Relaxed structures from a DFT study of ZrCp(NMe2)3 adsorbed on bare Ni(111)

They can include metastable forms and reference structures, such as a clean host or a free molecule. Learned potentials proposed many of the starting structures, and made any amorphous part.

A slab (C11H23N3Ni64Zr, net moment 49.2 μB), relaxed in r2SCAN+rVV10 with the first 32 atoms held:
102
Lattice="9.8011 0 0 -4.9006 8.488 0 0 0 30" pbc="T T F"
Ni 0 1.415 5
Ni 2.45 1.415 5
Ni 4.901 1.415 5
Ni 7.351 1.415 5
Ni -1.225 3.537 5
Ni 1.225 3.537 5
Ni 3.675 3.537 5
Ni 6.126 3.537 5
Ni -2.45 5.659 5
Ni 0 5.659 5
Ni 2.45 5.659 5
Ni 4.901 5.659 5
Ni -3.675 7.781 5
Ni -1.225 7.781 5
Ni 1.225 7.781 5
Ni 3.675 7.781 5
Ni 1.225 0.707 7.001
Ni 3.675 0.707 7.001
Ni 6.126 0.707 7.001
Ni 8.576 0.707 7.001
Ni 0 2.829 7.001
Ni 2.45 2.829 7.001
Ni 4.901 2.829 7.001
Ni 7.351 2.829 7.001
Ni -1.225 4.951 7.001
Ni 1.225 4.951 7.001
Ni 3.675 4.951 7.001
Ni 6.126 4.951 7.001
Ni -2.45 7.073 7.001
Ni 0 7.073 7.001
Ni 2.45 7.073 7.001
Ni 4.901 7.073 7.001
Ni 0.014 0.01 8.964
Ni 1.226 2.149 9.013
Ni 3.679 2.119 8.964
Ni 6.146 2.122 8.964
Ni -1.198 2.15 9.015
Ni -2.404 4.234 9.01
Ni 2.428 4.229 9.018
Ni 4.911 4.242 8.966
Ni -1.191 6.332 9.014
Ni 1.217 6.328 9.01
Ni -3.65 6.351 8.965
Ni 3.674 6.351 8.964
Ni -2.44 8.477 8.966
Ni 0.015 8.472 8.963
Ni 2.468 8.482 8.965
Ni 0.014 4.237 9.235
Ni 0.019 1.379 10.937
Ni 2.485 1.381 10.923
Ni 4.921 1.404 10.923
Ni 7.358 1.388 10.932
Ni 3.719 3.518 10.934
Ni 6.123 3.529 10.921
Ni 2.5 5.649 10.936
Ni -2.446 5.666 10.941
Ni 4.924 5.66 10.933
Ni -3.664 7.761 10.933
Ni -1.209 7.789 10.931
Ni 1.262 7.79 10.918
Ni 3.714 7.761 10.926
Ni -1.245 3.515 11.332
Ni 1.286 3.494 11.348
Ni 0.03 5.693 11.329
H 2.458 1.136 13.036
H 6.917 1.446 13.014
H 1.495 7.899 12.97
H 3.897 3.095 13.094
H 5.924 3.636 13.08
H -0.9 8.169 13.125
N 1.807 3.128 13.345
N -1.812 3.232 13.317
N 0.11 6.331 13.311
H 8.629 1.208 13.41
H 2.231 6.366 13.43
H 3.248 4.683 13.527
H 6.886 5.034 13.534
H -1.952 6.801 13.502
H 0.784 1.274 13.559
C 7.759 1.826 13.629
C 1.368 7.007 13.616
C 1.775 1.71 13.692
C 3.135 3.614 13.707
C 6.781 3.961 13.699
C -0.971 7.23 13.705
Zr 0.026 4.239 13.819
H 2.114 1.548 14.726
H 7.462 1.68 14.678
H 1.399 7.37 14.653
H 3.365 3.39 14.759
H 6.517 3.773 14.751
H -0.901 7.5 14.77
C -1.06 4.934 16.105
H -1.976 5.505 16.077
C 0.248 5.461 16.148
H 8.025 2.832 16.183
C 0.411 3.187 16.188
C -0.953 3.527 16.153
C 1.16 4.391 16.181
H 2.233 4.479 16.234
H 0.504 6.507 16.175
H 0.811 2.187 16.254

A slab (C11H23N3Ni64Zr, net moment 49 μB), relaxed in r2SCAN+rVV10 with the first 32 atoms held:
102
Lattice="9.8011 0 0 -4.9006 8.488 0 0 0 30" pbc="T T F"
Ni 0 1.415 5
Ni 2.45 1.415 5
Ni 4.901 1.415 5
Ni 7.351 1.415 5
Ni -1.225 3.537 5
Ni 1.225 3.537 5
Ni 3.675 3.537 5
Ni 6.126 3.537 5
Ni -2.45 5.659 5
Ni 0 5.659 5
Ni 2.45 5.659 5
Ni 4.901 5.659 5
Ni -3.675 7.781 5
Ni -1.225 7.781 5
Ni 1.225 7.781 5
Ni 3.675 7.781 5
Ni 1.225 0.707 7.001
Ni 3.675 0.707 7.001
Ni 6.126 0.707 7.001
Ni 8.576 0.707 7.001
Ni 0 2.829 7.001
Ni 2.45 2.829 7.001
Ni 4.901 2.829 7.001
Ni 7.351 2.829 7.001
Ni -1.225 4.951 7.001
Ni 1.225 4.951 7.001
Ni 3.675 4.951 7.001
Ni 6.126 4.951 7.001
Ni -2.45 7.073 7.001
Ni 0 7.073 7.001
Ni 2.45 7.073 7.001
Ni 4.901 7.073 7.001
Ni 4.901 0.009 9.016
Ni -1.21 2.109 8.985
Ni 1.249 2.107 8.973
Ni 3.693 2.096 9.012
Ni 6.116 2.098 9.01
Ni -2.443 4.236 8.988
Ni 0.015 4.239 8.983
Ni 2.465 4.231 8.975
Ni 4.916 4.231 8.982
Ni -3.657 6.384 9.016
Ni -1.212 6.376 8.978
Ni 1.234 6.366 8.98
Ni 3.692 6.362 8.98
Ni -4.865 8.476 9.017
Ni -2.443 8.475 9.026
Ni 2.466 8.479 8.982
Ni 0.025 1.44 10.944
Ni 7.393 1.399 10.939
Ni 3.669 3.541 10.945
Ni -2.411 5.633 10.944
Ni 4.912 5.638 10.937
Ni 2.459 1.41 10.989
Ni -1.195 3.529 10.963
Ni 1.246 3.53 10.963
Ni 6.16 3.534 10.967
Ni 0.029 5.642 10.959
Ni 2.464 5.641 10.961
Ni 1.247 7.749 10.95
Ni -1.205 7.77 10.986
Ni 3.693 7.755 10.968
Ni 4.894 1.397 11.202
Ni -3.623 7.775 11.237
H 3.832 7.512 12.916
H 6.393 3.236 12.967
H -0.94 6.372 13.121
H 7.145 1.104 13.242
N 5.08 1.561 13.161
H 4.671 3.641 13.222
N -3.86 7.71 13.21
H 9.307 0.69 13.269
H -2.863 5.839 13.415
H 5.177 5.752 13.445
H 1.171 8.181 13.365
C 5.45 2.931 13.491
C 4.575 8.126 13.496
Zr 2.878 0.687 13.626
H 0.409 2.783 13.598
C 6.184 0.739 13.654
H 2.807 3.868 13.784
C 6.045 6.354 13.761
H 0.479 6.333 14.165
C -0.616 6.457 14.167
C 1.163 2.498 14.321
C 2.451 3.066 14.413
H 4.297 7.929 14.543
H 5.688 3.05 14.561
H -1.034 5.602 14.723
N -1.009 7.727 14.75
H 6.259 0.796 14.751
H 6.057 6.381 14.863
C 1.055 1.511 15.323
H 0.189 0.913 15.543
C 3.138 2.424 15.475
H 4.14 2.637 15.811
C 2.266 1.469 16.036
H 0.582 7.412 16.089
C -0.456 7.772 16.092
H 4.454 0.29 16.503
H -1.012 7.119 16.784
H 2.472 0.814 16.865

A slab (C11H23N3Ni64Zr, net moment 48.8 μB), relaxed in r2SCAN+rVV10 with the first 32 atoms held:
102
Lattice="9.8011 0 0 -4.9006 8.488 0 0 0 30" pbc="T T F"
Ni 0 1.415 5
Ni 2.45 1.415 5
Ni 4.901 1.415 5
Ni 7.351 1.415 5
Ni -1.225 3.537 5
Ni 1.225 3.537 5
Ni 3.675 3.537 5
Ni 6.126 3.537 5
Ni -2.45 5.659 5
Ni 0 5.659 5
Ni 2.45 5.659 5
Ni 4.901 5.659 5
Ni -3.675 7.781 5
Ni -1.225 7.781 5
Ni 1.225 7.781 5
Ni 3.675 7.781 5
Ni 1.225 0.707 7.001
Ni 3.675 0.707 7.001
Ni 6.126 0.707 7.001
Ni 8.576 0.707 7.001
Ni 0 2.829 7.001
Ni 2.45 2.829 7.001
Ni 4.901 2.829 7.001
Ni 7.351 2.829 7.001
Ni -1.225 4.951 7.001
Ni 1.225 4.951 7.001
Ni 3.675 4.951 7.001
Ni 6.126 4.951 7.001
Ni -2.45 7.073 7.001
Ni 0 7.073 7.001
Ni 2.45 7.073 7.001
Ni 4.901 7.073 7.001
Ni -1.209 2.114 8.973
Ni 1.236 2.118 8.972
Ni 3.688 2.142 9.019
Ni 6.137 2.112 8.97
Ni -2.438 4.237 8.97
Ni 2.466 4.238 9.006
Ni 4.888 4.235 9.008
Ni 0.027 4.257 9.012
Ni -1.189 6.348 9.011
Ni -3.665 6.356 8.97
Ni 1.238 6.355 9.004
Ni 3.686 6.363 9.004
Ni -2.437 8.481 8.985
Ni 0.017 8.48 8.97
Ni 2.475 8.459 9.012
Ni 4.89 8.466 9.021
Ni 0.012 1.41 10.945
Ni 4.929 1.411 10.937
Ni -1.213 3.517 10.945
Ni 1.23 3.505 10.948
Ni 6.156 3.518 10.943
Ni -2.428 5.634 10.93
Ni 4.944 5.639 10.93
Ni 1.248 7.795 10.939
Ni 2.463 1.393 10.953
Ni 7.374 1.411 10.95
Ni 2.475 5.646 10.976
Ni -3.641 7.77 10.956
Ni -1.211 7.781 10.952
Ni 3.659 3.566 11.22
Ni 0.078 5.652 11.189
Ni 3.671 7.72 11.229
H -1.318 7.27 13.063
H -4.016 8.089 13.097
N 0.201 5.787 13.22
H 3.172 1.587 13.279
H 5.386 2.579 13.274
N 3.574 3.67 13.263
H -1.678 4.815 13.295
N 3.741 7.531 13.27
H 0.317 7.903 13.329
H 8.773 1.151 13.371
H 5.589 4.326 13.357
H 5.517 6.362 13.387
H 1.753 2.609 13.523
H -0.289 3.745 13.467
H 7.154 0.509 13.643
Zr 2.464 5.656 13.571
C -0.362 7.087 13.6
C 5.15 7.36 13.642
C 4.964 3.501 13.707
C -0.675 4.731 13.743
C 8.213 0.326 13.838
C 2.817 2.515 13.762
H -0.592 7.162 14.67
H 5.319 7.545 14.71
H 2.933 2.389 14.848
H 5.06 3.42 14.797
H -0.792 4.775 14.833
H 8.4 0.365 14.92
H 1.248 3.633 15.901
C 1.769 4.579 15.909
C 3.166 4.768 15.977
C 1.173 5.852 15.95
H 0.118 6.048 15.994
C 3.427 6.147 15.998
C 2.181 6.824 15.968
H 2.022 7.888 16.02
H 3.903 3.989 16.054
H 4.399 6.599 16.095

The free adsorbate (C11H23N3Zr), relaxed in r2SCAN+rVV10:
38
C11H23N3Zr
Zr -0.01 0 0.222
C -1.038 -0.709 2.492
C -1.067 0.705 2.488
C 0.267 1.172 2.523
C 1.12 0.046 2.546
C 0.313 -1.117 2.529
H -1.9 -1.358 2.468
H -1.957 1.317 2.468
H 0.578 2.206 2.523
H 2.199 0.066 2.58
H 0.673 -2.136 2.537
C -1.988 -2.276 -0.335
N -1.61 -0.925 -0.686
C -2.58 -0.321 -1.574
H -2.963 -2.317 0.177
H -2.064 -2.914 -1.228
H -1.246 -2.733 0.326
H -3.582 -0.28 -1.118
H -2.677 -0.895 -2.508
H -2.279 0.695 -1.833
C 2.949 -0.567 -0.3
N 1.598 -0.962 -0.634
C 1.585 -2.163 -1.44
H 3.471 -1.326 0.304
H 3.55 -0.404 -1.207
H 2.957 0.372 0.261
H 2.143 -2.019 -2.377
H 2.049 -3.014 -0.918
H 0.561 -2.436 -1.7
C -0.814 2.973 -0.247
N 0.038 1.873 -0.643
C 1.021 2.31 -1.615
H -1.566 2.649 0.475
H -1.35 3.391 -1.113
H -0.241 3.797 0.206
H 1.659 1.48 -1.918
H 0.536 2.71 -2.517
H 1.661 3.112 -1.214

A slab (C11H23N3Ni64Zr, net moment 38.9 μB), relaxed in rev-vdW-DF2 with the first 32 atoms held:
102
Lattice="9.8913 0 0 -4.9457 8.5661 0 0 0 30.276" pbc="T T F"
Ni 0 1.428 5.046
Ni 2.472 1.428 5.046
Ni 4.946 1.428 5.046
Ni 7.419 1.428 5.046
Ni -1.236 3.57 5.046
Ni 1.236 3.57 5.046
Ni 3.709 3.57 5.046
Ni 6.182 3.57 5.046
Ni -2.473 5.711 5.046
Ni 0 5.711 5.046
Ni 2.473 5.711 5.046
Ni 4.946 5.711 5.046
Ni -3.709 7.853 5.046
Ni -1.236 7.853 5.046
Ni 1.236 7.853 5.046
Ni 3.709 7.853 5.046
Ni 1.236 0.714 7.065
Ni 3.709 0.714 7.065
Ni 6.182 0.714 7.065
Ni 8.655 0.714 7.065
Ni 0 2.855 7.065
Ni 2.472 2.855 7.065
Ni 4.946 2.855 7.065
Ni 7.419 2.855 7.065
Ni -1.236 4.997 7.065
Ni 1.236 4.997 7.065
Ni 3.709 4.997 7.065
Ni 6.182 4.997 7.065
Ni -2.473 7.138 7.065
Ni 0 7.138 7.065
Ni 2.473 7.138 7.065
Ni 4.946 7.138 7.065
Ni 3.709 2.141 9.046
Ni 6.192 2.143 9.046
Ni 4.949 4.286 9.048
Ni -2.472 8.558 9.046
Ni 0.007 8.557 9.046
Ni 2.485 8.562 9.047
Ni 0.006 0.011 9.056
Ni -1.222 2.179 9.098
Ni 1.231 2.175 9.095
Ni -2.429 4.271 9.1
Ni 2.439 4.266 9.102
Ni -3.692 6.413 9.057
Ni -1.201 6.392 9.1
Ni 1.215 6.391 9.098
Ni 3.703 6.414 9.058
Ni 0.006 4.277 9.433
Ni -0.002 1.421 11.037
Ni 2.49 1.406 11.01
Ni 4.953 1.426 11.03
Ni 7.413 1.415 11.019
Ni 3.734 3.561 11.023
Ni 6.166 3.569 11.015
Ni -2.472 5.717 11.043
Ni 2.492 5.702 11.043
Ni 4.951 5.717 11.044
Ni -3.713 7.842 11.037
Ni 3.728 7.844 11.039
Ni -1.235 7.867 11.017
Ni 1.256 7.868 11.009
Ni 1.289 3.53 11.511
Ni -1.285 3.55 11.515
Ni 0.021 5.765 11.494
H 2.442 1.143 13.12
H 6.978 1.475 13.188
H 5.969 3.693 13.222
H 1.477 7.976 13.171
H -0.946 8.222 13.192
H 3.892 3.095 13.292
N 1.782 3.135 13.475
N -1.851 3.283 13.485
N 0.086 6.391 13.454
H 8.687 1.25 13.641
H 0.744 1.27 13.616
H 2.214 6.43 13.624
H -1.996 6.839 13.591
H 3.225 4.695 13.696
H 6.933 5.099 13.707
C 1.741 1.7 13.784
C 7.803 1.875 13.822
C 1.34 7.071 13.805
C -1.018 7.292 13.802
C 3.107 3.619 13.882
C 6.823 4.016 13.859
Zr 0.009 4.285 13.969
H 2.061 1.501 14.826
H 7.479 1.765 14.877
H 6.551 3.811 14.914
H 1.338 7.405 14.862
H -0.977 7.598 14.866
H 3.294 3.403 14.954
C -0.669 3.388 16.334
C 0.742 3.386 16.322
C -1.106 4.741 16.305
C 1.187 4.733 16.275
H -2.136 5.089 16.334
H 2.221 5.072 16.27
C 0.042 5.561 16.289
H 0.045 6.646 16.312
H -1.303 2.508 16.401
H 1.375 2.506 16.378

A slab (C11H23N3Ni64Zr, net moment 39 μB), relaxed in vdW-DF2 with the first 32 atoms held:
102
Lattice="10.2343 0 0 -5.1172 8.8632 0 0 0 31.326" pbc="T T F"
Ni 0 1.478 5.221
Ni 2.558 1.478 5.221
Ni 5.118 1.478 5.221
Ni 7.676 1.478 5.221
Ni -1.279 3.693 5.221
Ni 1.279 3.693 5.221
Ni 3.837 3.693 5.221
Ni 6.397 3.693 5.221
Ni -2.558 5.909 5.221
Ni 0 5.909 5.221
Ni 2.558 5.909 5.221
Ni 5.118 5.909 5.221
Ni -3.837 8.125 5.221
Ni -1.279 8.125 5.221
Ni 1.279 8.125 5.221
Ni 3.837 8.125 5.221
Ni 1.279 0.738 7.31
Ni 3.837 0.738 7.31
Ni 6.397 0.738 7.31
Ni 8.955 0.738 7.31
Ni 0 2.954 7.31
Ni 2.558 2.954 7.31
Ni 5.118 2.954 7.31
Ni 7.676 2.954 7.31
Ni -1.279 5.17 7.31
Ni 1.279 5.17 7.31
Ni 3.837 5.17 7.31
Ni 6.397 5.17 7.31
Ni -2.558 7.386 7.31
Ni 0 7.386 7.31
Ni 2.558 7.386 7.31
Ni 5.118 7.386 7.31
Ni 0.001 0.018 9.376
Ni 3.826 2.222 9.357
Ni 6.405 2.222 9.356
Ni -1.258 2.27 9.416
Ni 1.259 2.268 9.416
Ni -2.5 4.425 9.42
Ni 2.503 4.423 9.412
Ni 5.117 4.44 9.358
Ni -3.822 6.639 9.375
Ni -1.243 6.603 9.421
Ni 1.244 6.604 9.413
Ni 3.822 6.639 9.374
Ni -2.565 8.86 9.361
Ni -0.002 8.852 9.357
Ni 2.565 8.86 9.359
Ni 0.007 4.431 9.957
Ni -0.003 1.488 11.433
Ni 2.564 1.472 11.396
Ni 5.111 1.48 11.406
Ni 7.66 1.472 11.388
Ni 3.843 3.69 11.39
Ni 6.376 3.691 11.388
Ni -2.561 5.913 11.434
Ni 2.544 5.905 11.427
Ni 5.111 5.917 11.424
Ni -3.847 8.126 11.429
Ni -1.288 8.141 11.395
Ni 1.276 8.14 11.387
Ni 3.84 8.123 11.424
Ni -1.331 3.672 12.06
Ni 1.314 3.668 12.082
Ni -0.007 5.965 12.076
H 1.273 8.286 13.838
H 2.728 1.44 13.943
H 7.472 1.456 13.886
H 3.956 3.577 13.852
H 6.261 3.595 13.872
H -1.191 8.329 13.934
N -1.866 3.376 14.12
N 0.021 6.587 14.143
N 1.855 3.375 14.151
H 9.19 1.404 14.261
H 3.149 5.078 14.294
H 7.098 5.094 14.258
H 2.147 6.823 14.28
H -2.093 6.875 14.346
H 1.016 1.413 14.351
C 1.952 1.938 14.537
C 8.262 1.932 14.477
C 3.165 4.005 14.479
C 7.072 4.026 14.47
C -1.162 7.409 14.528
C 1.235 7.388 14.467
Zr -0.008 4.442 14.646
H 8.014 1.803 15.54
H 3.436 3.824 15.528
H 6.827 3.876 15.531
H 1.222 7.715 15.516
H 2.219 1.839 15.599
H -1.107 7.691 15.59
H 0.387 2.174 17.084
C 0.17 3.23 17.059
H 8.179 3.278 17.081
C -1.122 3.815 17.059
C 1.123 4.29 17.095
C -0.978 5.224 17.051
C 0.417 5.517 17.09
H -1.782 5.944 17.067
H 0.858 6.498 17.15
H 2.193 4.181 17.159
